Relaxed structures: I41/amd Sn(110) on Fm-3m ZrN(100)

4 cells of Sn(110) on 5 of ZrN(100), with [001] along [011]; the film is strained by +1.7% and −1.9% in the plane and +0.4% along its normal. The learned potential PET-MAD placed the film on the substrate, for up to three pairs of terminations. DFT then relaxed up to 6 Å on each side of the interface, with the rest of the substrate held and the rest of the film rigid, and the same atoms of each slab alone.

The interface (N30Sn24Zr30), relaxed in r2SCAN+rVV10:
84
Lattice="3.2387 0 0 0 16.1933 0 0 0 38.4" pbc="T T F"
N 0.004 0.001 6.853
N 0.004 3.24 6.853
N 0.004 6.478 6.853
N 0.004 9.717 6.853
N 0.004 12.956 6.853
Zr 1.621 1.62 7.056
Zr 1.621 4.858 7.056
Zr 1.621 8.097 7.056
Zr 1.621 11.336 7.056
Zr 1.621 14.574 7.056
Zr 3.238 -0.001 9.241
N 1.621 1.619 9.208
Zr 3.238 3.238 9.241
N 1.621 4.857 9.208
Zr 3.238 6.476 9.241
N 1.621 8.096 9.208
Zr 3.238 9.715 9.241
N 1.621 11.335 9.208
Zr 3.238 12.954 9.241
N 1.621 14.573 9.208
N 0 0 11.517
Zr 1.619 1.619 11.517
N 0 3.239 11.517
Zr 1.619 4.858 11.517
N 0 6.477 11.517
Zr 1.619 8.097 11.517
N 0 9.716 11.517
Zr 1.619 11.335 11.517
N 0 12.955 11.517
Zr 1.619 14.574 11.517
Zr 0 0 13.807
N 1.619 1.619 13.807
Zr 0 3.239 13.807
N 1.619 4.858 13.807
Zr 0 6.477 13.807
N 1.619 8.097 13.807
Zr 0 9.716 13.807
N 1.619 11.335 13.807
Zr 0 12.955 13.807
N 1.619 14.574 13.807
Zr 1.616 1.623 16.092
Zr 1.616 4.856 16.089
Zr 1.62 8.102 16.082
Zr 1.616 11.331 16.088
Zr 1.62 14.574 16.073
N 3.236 0.002 16.163
N 3.235 3.239 16.193
N 3.238 6.48 16.16
N 3.238 9.719 16.189
N 0 12.954 16.179
N 1.611 1.583 18.325
N 1.622 4.896 18.326
N 1.615 8.11 18.308
N 1.632 11.361 18.256
N 1.612 14.549 18.301
Zr 0 6.488 18.396
Zr 0.003 12.966 18.417
Zr 0.01 16.182 18.401
Zr 3.215 3.239 18.488
Zr 3.229 9.709 18.479
Sn 1.507 11.16 20.977
Sn 1.449 3.224 21.267
Sn 0.074 7.129 21.398
Sn 2.828 15.476 21.358
Sn 2.068 13.289 23.167
Sn 0.782 1.185 23.258
Sn 1.978 5.261 23.274
Sn 0.609 9.314 23.264
Sn 3.012 3.212 25.325
Sn 2.984 11.327 25.347
Sn 1.457 15.322 25.341
Sn 1.324 7.31 25.363
Sn 2.195 1.198 27.42
Sn 0.576 5.246 27.42
Sn 2.195 9.295 27.42
Sn 0.576 13.343 27.42
Sn 1.385 3.222 29.547
Sn 3.004 7.27 29.547
Sn 1.385 11.319 29.547
Sn 3.004 15.367 29.547
Sn 0.583 1.194 31.557
Sn 2.202 5.242 31.557
Sn 0.583 9.291 31.557
Sn 2.202 13.339 31.557

The strained slab of I41/amd Sn(110) alone (Sn24), relaxed in r2SCAN+rVV10:
24
Lattice="3.2387 0 0 0 16.1933 0 0 0 24" pbc="T T F"
Sn 1.988 2.846 6.87
Sn 0.378 6.902 6.857
Sn 1.989 10.938 6.869
Sn 0.363 14.991 6.873
Sn 0.465 1.017 8.813
Sn 2.102 5.072 8.81
Sn 0.47 9.112 8.813
Sn 2.087 13.158 8.811
Sn 0.228 3.102 10.956
Sn 1.852 7.149 10.961
Sn 0.231 11.194 10.959
Sn 1.851 15.242 10.959
Sn 2.138 1.248 13.005
Sn 0.519 5.297 13.005
Sn 2.138 9.345 13.005
Sn 0.519 13.393 13.005
Sn 1.328 3.272 15.132
Sn 2.947 7.321 15.132
Sn 1.328 11.369 15.132
Sn 2.947 15.417 15.132
Sn 0.526 1.244 17.143
Sn 2.145 5.293 17.143
Sn 0.526 9.341 17.143
Sn 2.145 13.389 17.143
